Relaxed structures from a DFT study of an adlayer of Cp on Al-terminated Al3Ti(110)

They can include metastable forms and reference structures, such as a clean host or a free molecule. Learned potentials proposed many of the starting structures, and made any amorphous part.

A slab (Al88C20H20Ti24), relaxed in rev-vdW-DF2 with the first 64 atoms held:
152
Lattice="13.8447 0 0 -3.1364 13.4847 0 0 0 27.5" pbc="T T F"
Al 2.4 0.843 6
Al 9.322 0.843 6
Al 0.277 2.528 6
Al 7.2 2.528 6
Al 5.077 4.214 6
Al 11.999 4.214 6
Al 2.954 5.9 6
Al 9.877 5.9 6
Al 0.832 7.585 6
Al 7.754 7.585 6
Al -1.291 9.271 6
Al 5.631 9.271 6
Al 3.509 10.956 6
Al 10.431 10.956 6
Al 1.386 12.642 6
Al 8.309 12.642 6
Al 0 0 7.355
Ti 6.922 0 7.355
Al 4.8 1.686 7.355
Ti 11.722 1.686 7.355
Ti 2.677 3.371 7.355
Al 9.599 3.371 7.355
Al 0.554 5.057 7.355
Ti 7.477 5.057 7.355
Ti -1.568 6.742 7.355
Al 5.354 6.742 7.355
Ti 3.232 8.428 7.355
Al 10.154 8.428 7.355
Al 1.109 10.114 7.355
Ti 8.031 10.114 7.355
Ti -1.014 11.799 7.355
Al 5.909 11.799 7.355
Al 2.4 0.843 8.71
Al 9.322 0.843 8.71
Al 0.277 2.528 8.71
Al 7.2 2.528 8.71
Al 5.077 4.214 8.71
Al 11.999 4.214 8.71
Al 2.954 5.9 8.71
Al 9.877 5.9 8.71
Al 0.832 7.585 8.71
Al 7.754 7.585 8.71
Al -1.291 9.271 8.71
Al 5.631 9.271 8.71
Al 3.509 10.956 8.71
Al 10.431 10.956 8.71
Al 1.386 12.642 8.71
Al 8.309 12.642 8.71
Ti 0 0 10.066
Al 6.922 0 10.066
Ti 4.8 1.686 10.066
Al 11.722 1.686 10.066
Al 2.677 3.371 10.066
Ti 9.599 3.371 10.066
Ti 0.554 5.057 10.066
Al 7.477 5.057 10.066
Al -1.568 6.742 10.066
Ti 5.354 6.742 10.066
Al 3.232 8.428 10.066
Ti 10.154 8.428 10.066
Ti 1.109 10.114 10.066
Al 8.031 10.114 10.066
Al -1.014 11.799 10.066
Ti 5.909 11.799 10.066
Al 2.403 0.846 11.397
Al 9.32 0.839 11.396
Al 0.278 2.522 11.417
Al 7.206 2.529 11.417
Al 5.074 4.219 11.424
Al 11.993 4.215 11.424
Al 2.95 5.898 11.392
Al 9.877 5.904 11.392
Al 0.829 7.581 11.397
Al 7.757 7.588 11.397
Al -1.284 9.271 11.417
Al 5.632 9.264 11.417
Al 3.503 10.958 11.424
Al 10.428 10.961 11.424
Al 1.386 12.646 11.392
Al 8.304 12.64 11.392
Ti 6.922 0.005 12.743
Ti 2.671 3.37 12.744
Ti -1.569 6.748 12.744
Ti 8.026 10.113 12.743
Ti 11.723 1.688 12.782
Ti 7.474 5.055 12.783
Ti 3.232 8.431 12.783
Ti -1.016 11.797 12.783
Al 4.834 1.732 12.934
Al 0.517 5.013 12.934
Al 10.188 8.474 12.932
Al 5.871 11.755 12.933
Al 9.603 3.374 12.997
Al 5.352 6.738 12.997
Al 1.113 10.116 12.998
Al 10.706 13.48 12.997
Al 9.305 0.807 14.023
Al 2.431 0.868 14.024
Al 2.923 5.89 14.013
Al 9.879 5.932 14.013
Al 0.814 7.549 14.024
Al 7.785 7.61 14.023
Al 8.278 12.632 14.013
Al 1.388 12.674 14.013
Al 0.284 2.511 14.182
Al 7.218 2.525 14.183
Al 5.05 4.214 14.2
Al 11.993 4.239 14.199
Al -1.273 9.267 14.181
Al 5.639 9.254 14.182
Al 3.503 10.982 14.199
Al 10.405 10.956 14.199
H 5.458 1.587 16.338
H 0.816 4.403 16.34
H 10.87 8.305 16.335
H 6.177 11.148 16.337
C 5.902 2.58 16.395
C -0.06 3.758 16.393
C 5.177 3.817 16.422
C 12.421 4.204 16.418
C 11.289 9.309 16.389
C 5.3 10.504 16.392
C 10.532 10.528 16.415
C 3.938 10.951 16.418
C -0.063 2.349 16.558
C 7.279 2.881 16.554
H 4.104 3.885 16.605
H 12.127 5.238 16.601
C 5.296 9.095 16.558
C -1.189 9.646 16.561
H 9.457 10.568 16.594
H 3.645 11.986 16.598
H 0.824 1.735 16.715
C 12.427 1.926 16.728
H 8.065 2.144 16.716
C 11.604 3.046 16.663
H 10.518 3.05 16.746
C 7.405 4.295 16.726
C 6.136 4.861 16.665
H 5.9 5.921 16.748
H 6.182 8.481 16.715
C 3.942 8.673 16.73
H -0.382 8.93 16.716
H 2.034 9.801 16.748
C 3.12 9.794 16.665
C -1.098 11.061 16.733
C -2.381 11.596 16.665
H 8.342 4.835 16.849
H -2.644 12.649 16.75
H 12.099 0.896 16.852
H 3.612 7.644 16.855
H -0.176 11.624 16.861

A slab (Al88C20H20Ti24), relaxed in rev-vdW-DF2 with the first 64 atoms held:
152
Lattice="13.8447 0 0 -3.1364 13.4847 0 0 0 27.5" pbc="T T F"
Al 2.4 0.843 6
Al 9.322 0.843 6
Al 0.277 2.528 6
Al 7.2 2.528 6
Al 5.077 4.214 6
Al 11.999 4.214 6
Al 2.954 5.9 6
Al 9.877 5.9 6
Al 0.832 7.585 6
Al 7.754 7.585 6
Al -1.291 9.271 6
Al 5.631 9.271 6
Al 3.509 10.956 6
Al 10.431 10.956 6
Al 1.386 12.642 6
Al 8.309 12.642 6
Al 0 0 7.355
Ti 6.922 0 7.355
Al 4.8 1.686 7.355
Ti 11.722 1.686 7.355
Ti 2.677 3.371 7.355
Al 9.599 3.371 7.355
Al 0.554 5.057 7.355
Ti 7.477 5.057 7.355
Ti -1.568 6.742 7.355
Al 5.354 6.742 7.355
Ti 3.232 8.428 7.355
Al 10.154 8.428 7.355
Al 1.109 10.114 7.355
Ti 8.031 10.114 7.355
Ti -1.014 11.799 7.355
Al 5.909 11.799 7.355
Al 2.4 0.843 8.71
Al 9.322 0.843 8.71
Al 0.277 2.528 8.71
Al 7.2 2.528 8.71
Al 5.077 4.214 8.71
Al 11.999 4.214 8.71
Al 2.954 5.9 8.71
Al 9.877 5.9 8.71
Al 0.832 7.585 8.71
Al 7.754 7.585 8.71
Al -1.291 9.271 8.71
Al 5.631 9.271 8.71
Al 3.509 10.956 8.71
Al 10.431 10.956 8.71
Al 1.386 12.642 8.71
Al 8.309 12.642 8.71
Ti 0 0 10.066
Al 6.922 0 10.066
Ti 4.8 1.686 10.066
Al 11.722 1.686 10.066
Al 2.677 3.371 10.066
Ti 9.599 3.371 10.066
Ti 0.554 5.057 10.066
Al 7.477 5.057 10.066
Al -1.568 6.742 10.066
Ti 5.354 6.742 10.066
Al 3.232 8.428 10.066
Ti 10.154 8.428 10.066
Ti 1.109 10.114 10.066
Al 8.031 10.114 10.066
Al -1.014 11.799 10.066
Ti 5.909 11.799 10.066
Al 2.402 0.846 11.399
Al 9.32 0.84 11.399
Al 0.279 2.526 11.416
Al 7.202 2.526 11.417
Al 5.073 4.216 11.422
Al 11.997 4.217 11.422
Al 2.951 5.898 11.397
Al 9.877 5.903 11.397
Al 0.83 7.582 11.4
Al 7.756 7.588 11.399
Al -1.289 9.269 11.417
Al 5.634 9.269 11.417
Al 3.506 10.96 11.421
Al 10.427 10.958 11.421
Al 1.387 12.646 11.396
Al 8.305 12.641 11.396
Ti 6.921 0.004 12.745
Ti 2.673 3.372 12.746
Ti -1.569 6.746 12.746
Ti 8.028 10.114 12.745
Ti 11.723 1.688 12.781
Ti 7.474 5.055 12.782
Ti 3.233 8.432 12.782
Ti -1.016 11.798 12.781
Al 4.825 1.721 12.918
Al 0.525 5.024 12.92
Al 10.179 8.463 12.918
Al 5.88 11.766 12.917
Al 9.601 3.373 13.002
Al 5.352 6.74 13.003
Al 1.11 10.116 13.003
Al 10.707 13.483 13.001
Al 9.31 0.814 14.031
Al 2.426 0.861 14.032
Al 2.927 5.893 14.026
Al 9.878 5.927 14.026
Al 0.82 7.557 14.033
Al 7.78 7.603 14.031
Al 8.282 12.634 14.025
Al 1.387 12.67 14.025
Al 0.287 2.521 14.175
Al 7.209 2.521 14.177
Al 5.055 4.214 14.189
Al 11.994 4.234 14.189
Al -1.283 9.263 14.177
Al 5.642 9.264 14.177
Al 3.504 10.978 14.189
Al 10.41 10.958 14.187
H 6.019 1.422 16.345
C 5.452 10.231 16.349
H 6.459 10.647 16.346
C 6.21 2.495 16.351
C 0.076 3.479 16.353
C 5.19 3.515 16.361
H 1.078 3.908 16.354
C 12.697 4.244 16.363
H 11.438 8.168 16.36
C 11.604 9.245 16.351
C 10.558 10.24 16.358
C 4.238 11.009 16.359
H 4.124 3.31 16.46
H -1.188 5.328 16.469
H 9.497 10.008 16.451
H 4.21 12.096 16.45
C -0.266 2.128 16.628
C 7.449 3.132 16.629
C 5.094 8.885 16.632
C -1.019 9.915 16.635
H 0.444 1.308 16.738
H 8.406 2.623 16.742
C 11.639 3.331 16.67
C 5.84 4.751 16.671
H 5.795 8.058 16.744
H -0.048 9.433 16.744
C 3.169 10.112 16.671
C -2.67 11.491 16.667
C 12.177 2.044 16.801
H 10.588 3.602 16.769
C 7.215 4.516 16.804
H 5.338 5.713 16.772
C 3.692 8.819 16.808
H 2.123 10.398 16.775
C -1.289 11.292 16.805
H 10.649 12.441 16.767
H 11.612 1.131 16.975
H 7.976 5.273 16.981
H 3.116 7.913 16.987
H -0.547 12.067 16.983

A slab (Al88C20H20Ti24), relaxed in rev-vdW-DF2 with the first 64 atoms held:
152
Lattice="13.8447 0 0 -3.1364 13.4847 0 0 0 27.5" pbc="T T F"
Al 2.4 0.843 6
Al 9.322 0.843 6
Al 0.277 2.528 6
Al 7.2 2.528 6
Al 5.077 4.214 6
Al 11.999 4.214 6
Al 2.954 5.9 6
Al 9.877 5.9 6
Al 0.832 7.585 6
Al 7.754 7.585 6
Al -1.291 9.271 6
Al 5.631 9.271 6
Al 3.509 10.956 6
Al 10.431 10.956 6
Al 1.386 12.642 6
Al 8.309 12.642 6
Al 0 0 7.355
Ti 6.922 0 7.355
Al 4.8 1.686 7.355
Ti 11.722 1.686 7.355
Ti 2.677 3.371 7.355
Al 9.599 3.371 7.355
Al 0.554 5.057 7.355
Ti 7.477 5.057 7.355
Ti -1.568 6.742 7.355
Al 5.354 6.742 7.355
Ti 3.232 8.428 7.355
Al 10.154 8.428 7.355
Al 1.109 10.114 7.355
Ti 8.031 10.114 7.355
Ti -1.014 11.799 7.355
Al 5.909 11.799 7.355
Al 2.4 0.843 8.71
Al 9.322 0.843 8.71
Al 0.277 2.528 8.71
Al 7.2 2.528 8.71
Al 5.077 4.214 8.71
Al 11.999 4.214 8.71
Al 2.954 5.9 8.71
Al 9.877 5.9 8.71
Al 0.832 7.585 8.71
Al 7.754 7.585 8.71
Al -1.291 9.271 8.71
Al 5.631 9.271 8.71
Al 3.509 10.956 8.71
Al 10.431 10.956 8.71
Al 1.386 12.642 8.71
Al 8.309 12.642 8.71
Ti 0 0 10.066
Al 6.922 0 10.066
Ti 4.8 1.686 10.066
Al 11.722 1.686 10.066
Al 2.677 3.371 10.066
Ti 9.599 3.371 10.066
Ti 0.554 5.057 10.066
Al 7.477 5.057 10.066
Al -1.568 6.742 10.066
Ti 5.354 6.742 10.066
Al 3.232 8.428 10.066
Ti 10.154 8.428 10.066
Ti 1.109 10.114 10.066
Al 8.031 10.114 10.066
Al -1.014 11.799 10.066
Ti 5.909 11.799 10.066
Al 2.402 0.845 11.399
Al 9.321 0.84 11.399
Al 0.28 2.526 11.417
Al 7.202 2.526 11.417
Al 5.073 4.216 11.421
Al 11.997 4.217 11.421
Al 2.951 5.898 11.397
Al 9.877 5.903 11.397
Al 0.83 7.582 11.4
Al 7.757 7.587 11.399
Al -1.288 9.268 11.417
Al 5.634 9.269 11.417
Al 3.506 10.959 11.421
Al 10.428 10.958 11.421
Al 1.387 12.645 11.397
Al 8.305 12.64 11.397
Ti 6.922 0.002 12.745
Ti 2.674 3.371 12.745
Ti -1.569 6.745 12.745
Ti 8.029 10.113 12.745
Ti 11.724 1.688 12.782
Ti 7.475 5.054 12.782
Ti 3.233 8.43 12.782
Ti -1.016 11.797 12.782
Al 4.826 1.72 12.918
Al 0.526 5.023 12.918
Al 10.18 8.463 12.918
Al 5.88 11.765 12.918
Al 9.601 3.372 13.002
Al 5.354 6.74 13.002
Al 1.111 10.114 13.003
Al -3.137 13.483 13.002
Al 9.311 0.813 14.031
Al 2.426 0.86 14.031
Al 2.929 5.891 14.026
Al 9.879 5.927 14.026
Al 0.821 7.555 14.032
Al 7.781 7.602 14.031
Al 8.282 12.633 14.026
Al 1.388 12.669 14.027
Al 0.289 2.521 14.176
Al 7.209 2.518 14.176
Al 5.057 4.214 14.188
Al 11.995 4.233 14.188
Al -1.282 9.261 14.176
Al 5.643 9.264 14.177
Al 3.504 10.975 14.188
Al 10.412 10.957 14.187
H 6.045 1.424 16.352
C 6.231 2.497 16.35
C 0.088 3.475 16.35
C 5.204 3.512 16.361
H 1.093 3.897 16.353
C 12.714 4.248 16.361
H 11.419 8.164 16.356
C 11.595 9.239 16.35
C 5.445 10.22 16.35
C 10.559 10.244 16.36
H 6.451 10.64 16.352
C 4.228 10.994 16.362
H 4.139 3.301 16.463
H -1.164 5.334 16.462
H 9.495 10.024 16.457
H 4.195 12.08 16.46
C -0.264 2.127 16.628
C 7.466 3.143 16.628
C 5.092 8.872 16.629
C -1.021 9.897 16.63
H 0.442 1.303 16.737
H 8.427 2.639 16.738
C 11.65 3.344 16.668
C 5.847 4.752 16.669
H 5.797 8.047 16.739
H -0.055 9.403 16.74
C 3.162 10.091 16.67
C -2.655 11.49 16.666
C 12.179 2.053 16.8
H 10.601 3.623 16.768
C 7.224 4.526 16.802
H 5.34 5.712 16.769
C 3.69 8.8 16.802
H 2.114 10.371 16.771
C -1.276 11.277 16.802
H 10.674 12.445 16.767
H 11.607 1.144 16.974
H 7.982 5.286 16.976
H 3.117 7.891 16.978
H -0.526 12.045 16.977

A slab (Al88C20H20Ti24), relaxed in rev-vdW-DF2 with the first 64 atoms held:
152
Lattice="13.8447 0 0 -3.1364 13.4847 0 0 0 27.5" pbc="T T F"
Al 2.4 0.843 6
Al 9.322 0.843 6
Al 0.277 2.528 6
Al 7.2 2.528 6
Al 5.077 4.214 6
Al 11.999 4.214 6
Al 2.954 5.9 6
Al 9.877 5.9 6
Al 0.832 7.585 6
Al 7.754 7.585 6
Al -1.291 9.271 6
Al 5.631 9.271 6
Al 3.509 10.956 6
Al 10.431 10.956 6
Al 1.386 12.642 6
Al 8.309 12.642 6
Al 0 0 7.355
Ti 6.922 0 7.355
Al 4.8 1.686 7.355
Ti 11.722 1.686 7.355
Ti 2.677 3.371 7.355
Al 9.599 3.371 7.355
Al 0.554 5.057 7.355
Ti 7.477 5.057 7.355
Ti -1.568 6.742 7.355
Al 5.354 6.742 7.355
Ti 3.232 8.428 7.355
Al 10.154 8.428 7.355
Al 1.109 10.114 7.355
Ti 8.031 10.114 7.355
Ti -1.014 11.799 7.355
Al 5.909 11.799 7.355
Al 2.4 0.843 8.71
Al 9.322 0.843 8.71
Al 0.277 2.528 8.71
Al 7.2 2.528 8.71
Al 5.077 4.214 8.71
Al 11.999 4.214 8.71
Al 2.954 5.9 8.71
Al 9.877 5.9 8.71
Al 0.832 7.585 8.71
Al 7.754 7.585 8.71
Al -1.291 9.271 8.71
Al 5.631 9.271 8.71
Al 3.509 10.956 8.71
Al 10.431 10.956 8.71
Al 1.386 12.642 8.71
Al 8.309 12.642 8.71
Ti 0 0 10.066
Al 6.922 0 10.066
Ti 4.8 1.686 10.066
Al 11.722 1.686 10.066
Al 2.677 3.371 10.066
Ti 9.599 3.371 10.066
Ti 0.554 5.057 10.066
Al 7.477 5.057 10.066
Al -1.568 6.742 10.066
Ti 5.354 6.742 10.066
Al 3.232 8.428 10.066
Ti 10.154 8.428 10.066
Ti 1.109 10.114 10.066
Al 8.031 10.114 10.066
Al -1.014 11.799 10.066
Ti 5.909 11.799 10.066
Al 2.395 0.843 11.416
Al 9.321 0.848 11.416
Al 0.279 2.532 11.398
Al 7.197 2.526 11.398
Al 5.077 4.21 11.394
Al 12.003 4.216 11.393
Al 2.958 5.897 11.424
Al 9.88 5.896 11.424
Al 0.83 7.59 11.416
Al 7.749 7.586 11.416
Al -1.293 9.268 11.399
Al 5.634 9.274 11.399
Al 3.513 10.957 11.394
Al 10.431 10.952 11.394
Al 1.39 12.638 11.424
Al 8.313 12.64 11.424
Ti 6.928 0.001 12.744
Ti 2.678 3.366 12.745
Ti -1.562 6.743 12.745
Ti 8.032 10.108 12.745
Ti 11.721 1.683 12.783
Ti 7.479 5.059 12.783
Ti 3.23 8.425 12.783
Ti -1.011 11.802 12.783
Al 4.77 1.645 12.926
Al 0.588 5.095 12.925
Al 10.125 8.387 12.926
Al 5.942 11.838 12.927
Al 9.601 3.375 12.999
Al 5.351 6.74 13.001
Al 1.111 10.118 13
Al 10.705 13.482 12.999
Al 7.17 2.505 14.028
Al 0.294 2.562 14.028
Al 5.076 4.185 14.018
Al 12.028 4.221 14.017
Al -1.319 9.248 14.029
Al 5.648 9.305 14.029
Al 10.431 10.928 14.018
Al 3.538 10.964 14.018
Al 2.385 0.846 14.178
Al 9.314 0.857 14.178
Al 2.958 5.874 14.198
Al 9.903 5.903 14.197
Al 0.824 7.599 14.178
Al 7.739 7.59 14.178
Al 1.412 12.645 14.196
Al 8.312 12.617 14.197
H 3.895 1.876 16.325
H 0.153 5.921 16.329
H 9.249 8.619 16.329
H 5.528 12.625 16.328
C 3.562 0.84 16.371
C 2.402 5.875 16.389
C 9.78 6.433 16.391
C 1.093 6.47 16.371
C 8.916 7.583 16.372
C 7.778 12.626 16.394
C 1.288 13.174 16.392
C 6.457 13.193 16.373
H 2.581 4.811 16.545
H 10.857 6.487 16.548
H 2.366 13.229 16.548
C 2.236 0.386 16.589
C 9.722 1.104 16.585
C 7.591 7.128 16.585
C 1.251 7.862 16.589
H 7.978 11.566 16.555
C 11.826 0.216 16.671
H 1.366 1.029 16.725
H 8.893 1.799 16.721
C 8.95 5.293 16.666
C 3.336 6.93 16.669
H 6.719 7.769 16.72
H 0.436 8.575 16.721
C 0.459 12.035 16.673
H 12.906 0.112 16.763
C 11.103 1.404 16.762
H 9.306 4.267 16.756
C 7.625 5.715 16.759
H 4.414 6.803 16.761
C 2.637 8.134 16.763
H 0.815 11.009 16.765
C -0.866 12.458 16.767
H 11.52 2.398 16.909
H 6.758 5.074 16.904
H 3.076 9.118 16.912
H -1.733 11.818 16.918

A slab (Al88C25H25Ti24), relaxed in rev-vdW-DF2 with the first 64 atoms held:
162
Lattice="13.8447 0 0 -3.1364 13.4847 0 0 0 27.5" pbc="T T F"
Al 2.4 0.843 6
Al 9.322 0.843 6
Al 0.277 2.528 6
Al 7.2 2.528 6
Al 5.077 4.214 6
Al 11.999 4.214 6
Al 2.954 5.9 6
Al 9.877 5.9 6
Al 0.832 7.585 6
Al 7.754 7.585 6
Al -1.291 9.271 6
Al 5.631 9.271 6
Al 3.509 10.956 6
Al 10.431 10.956 6
Al 1.386 12.642 6
Al 8.309 12.642 6
Al 0 0 7.355
Ti 6.922 0 7.355
Al 4.8 1.686 7.355
Ti 11.722 1.686 7.355
Ti 2.677 3.371 7.355
Al 9.599 3.371 7.355
Al 0.554 5.057 7.355
Ti 7.477 5.057 7.355
Ti -1.568 6.742 7.355
Al 5.354 6.742 7.355
Ti 3.232 8.428 7.355
Al 10.154 8.428 7.355
Al 1.109 10.114 7.355
Ti 8.031 10.114 7.355
Ti -1.014 11.799 7.355
Al 5.909 11.799 7.355
Al 2.4 0.843 8.71
Al 9.322 0.843 8.71
Al 0.277 2.528 8.71
Al 7.2 2.528 8.71
Al 5.077 4.214 8.71
Al 11.999 4.214 8.71
Al 2.954 5.9 8.71
Al 9.877 5.9 8.71
Al 0.832 7.585 8.71
Al 7.754 7.585 8.71
Al -1.291 9.271 8.71
Al 5.631 9.271 8.71
Al 3.509 10.956 8.71
Al 10.431 10.956 8.71
Al 1.386 12.642 8.71
Al 8.309 12.642 8.71
Ti 0 0 10.066
Al 6.922 0 10.066
Ti 4.8 1.686 10.066
Al 11.722 1.686 10.066
Al 2.677 3.371 10.066
Ti 9.599 3.371 10.066
Ti 0.554 5.057 10.066
Al 7.477 5.057 10.066
Al -1.568 6.742 10.066
Ti 5.354 6.742 10.066
Al 3.232 8.428 10.066
Ti 10.154 8.428 10.066
Ti 1.109 10.114 10.066
Al 8.031 10.114 10.066
Al -1.014 11.799 10.066
Ti 5.909 11.799 10.066
Al 2.398 0.844 11.409
Al 9.327 0.847 11.416
Al 0.271 2.527 11.393
Al 7.203 2.528 11.401
Al 5.078 4.212 11.401
Al 11.999 4.208 11.396
Al 2.957 5.897 11.41
Al 9.878 5.898 11.408
Al 0.83 7.586 11.421
Al 7.749 7.588 11.412
Al -1.293 9.271 11.398
Al 5.627 9.271 11.375
Al 3.511 10.952 11.375
Al 10.429 10.96 11.4
Al 1.39 12.637 11.412
Al 8.311 12.648 11.416
Ti 2.699 3.373 12.743
Ti -1.574 6.765 12.739
Ti 8.024 10.112 12.73
Ti 3.785 13.478 12.73
Ti 11.732 1.698 12.838
Ti 7.478 5.069 12.785
Ti 3.232 8.426 12.755
Ti -1.002 11.803 12.784
Al 4.786 1.645 12.923
Al 10.118 8.408 12.922
Al 5.934 11.833 12.921
Al 0.018 0.008 12.988
Al 9.604 3.393 12.99
Al 0.578 5.088 12.956
Al 5.351 6.74 12.988
Al 1.106 10.103 12.991
Al 7.176 2.526 14.032
Al 0.387 2.566 14.045
Al 5.06 4.178 14.03
Al -1.32 9.253 14.027
Al 5.621 9.297 13.985
Al 10.431 10.934 14.032
Al 3.536 10.952 13.988
Al 12.018 4.339 14.05
Al 2.457 0.832 14.164
Al 9.241 0.801 14.154
Al 2.978 5.905 14.165
Al 9.855 5.956 14.162
Al 0.827 7.599 14.194
Al 7.714 7.623 14.174
Al 1.431 12.611 14.171
Al 8.283 12.554 14.155
H 11.635 1.581 15.047
C 12.258 2.357 15.551
H 0.185 1.131 16.125
H 10.678 3.822 16.123
C -0.313 2.098 16.163
C 11.732 3.552 16.154
H 5.006 1.21 16.262
H 1.648 4.949 16.345
H 9.689 8.522 16.251
C 9.74 0.379 16.363
C 4.216 0.467 16.363
C 2.814 0.749 16.435
C 1.958 5.992 16.36
C 9.708 6.284 16.437
C 1.054 7.121 16.384
C 9.133 7.591 16.361
C 7.749 12.945 16.363
C 7.729 7.461 16.524
C 1.252 12.552 16.526
H 9.832 1.445 16.588
H 2.416 1.748 16.618
H 10.769 6.108 16.615
C 3.263 6.487 16.6
H -0.017 7.028 16.57
H 8.769 13.266 16.59
C 8.636 5.369 16.73
H 4.16 5.878 16.699
C 1.849 8.278 16.681
H 7.037 8.288 16.681
H 7.833 10.748 16.733
C 7.235 11.657 16.666
H 2.208 12.053 16.683
C -0.986 12.99 16.724
C 5.458 13.083 16.666
H 4.441 13.469 16.732
C 7.444 6.077 16.762
C 3.185 7.893 16.781
H 1.468 9.294 16.773
C 5.841 11.739 16.816
C -0.039 11.976 16.758
H 8.729 4.292 16.864
H 6.454 5.653 16.913
H 4.032 8.556 16.945
H -0.246 10.918 16.903
H -2.058 12.848 16.854
H 5.169 10.905 17.011
C -0.082 3.125 17.126
C 12.683 4.002 17.118
H 0.792 3.197 17.772
H 12.572 4.88 17.752

A slab (Al88C25H25Ti24), relaxed in rev-vdW-DF2 with the first 64 atoms held:
162
Lattice="13.8447 0 0 -3.1364 13.4847 0 0 0 27.5" pbc="T T F"
Al 2.4 0.843 6
Al 9.322 0.843 6
Al 0.277 2.528 6
Al 7.2 2.528 6
Al 5.077 4.214 6
Al 11.999 4.214 6
Al 2.954 5.9 6
Al 9.877 5.9 6
Al 0.832 7.585 6
Al 7.754 7.585 6
Al -1.291 9.271 6
Al 5.631 9.271 6
Al 3.509 10.956 6
Al 10.431 10.956 6
Al 1.386 12.642 6
Al 8.309 12.642 6
Al 0 0 7.355
Ti 6.922 0 7.355
Al 4.8 1.686 7.355
Ti 11.722 1.686 7.355
Ti 2.677 3.371 7.355
Al 9.599 3.371 7.355
Al 0.554 5.057 7.355
Ti 7.477 5.057 7.355
Ti -1.568 6.742 7.355
Al 5.354 6.742 7.355
Ti 3.232 8.428 7.355
Al 10.154 8.428 7.355
Al 1.109 10.114 7.355
Ti 8.031 10.114 7.355
Ti -1.014 11.799 7.355
Al 5.909 11.799 7.355
Al 2.4 0.843 8.71
Al 9.322 0.843 8.71
Al 0.277 2.528 8.71
Al 7.2 2.528 8.71
Al 5.077 4.214 8.71
Al 11.999 4.214 8.71
Al 2.954 5.9 8.71
Al 9.877 5.9 8.71
Al 0.832 7.585 8.71
Al 7.754 7.585 8.71
Al -1.291 9.271 8.71
Al 5.631 9.271 8.71
Al 3.509 10.956 8.71
Al 10.431 10.956 8.71
Al 1.386 12.642 8.71
Al 8.309 12.642 8.71
Ti 0 0 10.066
Al 6.922 0 10.066
Ti 4.8 1.686 10.066
Al 11.722 1.686 10.066
Al 2.677 3.371 10.066
Ti 9.599 3.371 10.066
Ti 0.554 5.057 10.066
Al 7.477 5.057 10.066
Al -1.568 6.742 10.066
Ti 5.354 6.742 10.066
Al 3.232 8.428 10.066
Ti 10.154 8.428 10.066
Ti 1.109 10.114 10.066
Al 8.031 10.114 10.066
Al -1.014 11.799 10.066
Ti 5.909 11.799 10.066
Al 9.328 0.842 11.372
Al 2.405 0.852 11.404
Al 0.285 2.53 11.416
Al 7.21 2.527 11.408
Al 5.081 4.213 11.407
Al 12 4.22 11.423
Al 2.943 5.889 11.415
Al 9.884 5.906 11.399
Al 0.823 7.574 11.407
Al 7.761 7.588 11.398
Al -1.293 9.273 11.413
Al 5.63 9.262 11.409
Al 3.501 10.954 11.41
Al 10.428 10.965 11.408
Al 1.387 12.649 11.399
Al 8.307 12.646 11.373
Ti 6.928 0.009 12.73
Ti 11.727 1.687 12.747
Ti 2.687 3.373 12.745
Ti -1.569 6.752 12.746
Ti 8.039 10.12 12.733
Ti 7.484 5.055 12.78
Ti 3.206 8.4 12.761
Ti -1.016 11.805 12.781
Al 4.837 1.725 12.928
Al 0.55 5.052 12.927
Al 10.184 8.471 12.923
Al 5.876 11.757 12.932
Al 0.008 0.013 12.986
Al 9.611 3.378 12.979
Al 5.35 6.743 13.031
Al 1.114 10.118 13.037
Al 9.329 0.811 13.979
Al 2.431 0.883 14.037
Al 9.902 5.938 14.029
Al 7.788 7.598 14.027
Al 8.281 12.638 13.981
Al 1.389 12.683 14.029
Al 5.691 9.292 14.131
Al 3.517 11.025 14.134
Al 0.283 2.522 14.179
Al 7.238 2.504 14.161
Al 5.091 4.197 14.169
Al 11.981 4.207 14.198
Al 2.969 5.919 14.176
Al 0.838 7.599 14.15
Al -1.306 9.272 14.177
Al 10.405 10.985 14.159
H 0.039 6.06 16.044
H 2.31 4.67 16.225
H 5.437 1.606 16.326
C 2.26 5.758 16.298
C 1.006 6.496 16.284
H 9.762 9.265 16.312
C 5.081 9.626 16.293
C 3.959 10.572 16.287
C 5.954 2.564 16.378
C -0.206 3.143 16.445
C 5.321 3.85 16.411
C 12.394 3.898 16.416
H 4.946 8.549 16.417
C -1.837 9.396 16.394
C 10.655 9.888 16.357
H 2.922 10.261 16.437
C 7.35 2.762 16.523
C 13.301 1.78 16.62
C 11.341 2.949 16.598
H 10.281 3.191 16.632
H 0.771 3.579 16.635
H 4.266 3.98 16.649
C 6.359 4.82 16.643
H -1.599 8.351 16.593
C 10.7 11.29 16.557
H 0.167 0.959 16.696
C 11.895 1.668 16.692
H 8.081 1.969 16.681
C 7.58 4.165 16.693
H 12.317 4.947 16.706
H 6.223 5.899 16.706
C 6.232 10.36 16.675
C -0.993 10.527 16.669
H 0.093 10.51 16.749
C -1.783 11.67 16.74
C 4.491 11.833 16.672
H 9.833 11.939 16.682
H 11.337 0.74 16.788
H 8.551 4.643 16.804
H 7.237 9.95 16.764
H 3.917 12.755 16.754
C 5.874 11.707 16.872
H -1.417 12.685 16.878
C 1.218 7.696 16.996
C 3.183 6.546 17.054
H 6.556 12.514 17.135
H 0.469 8.455 17.199
H 4.204 6.26 17.296
C 2.554 7.726 17.45
H 3.01 8.529 18.023
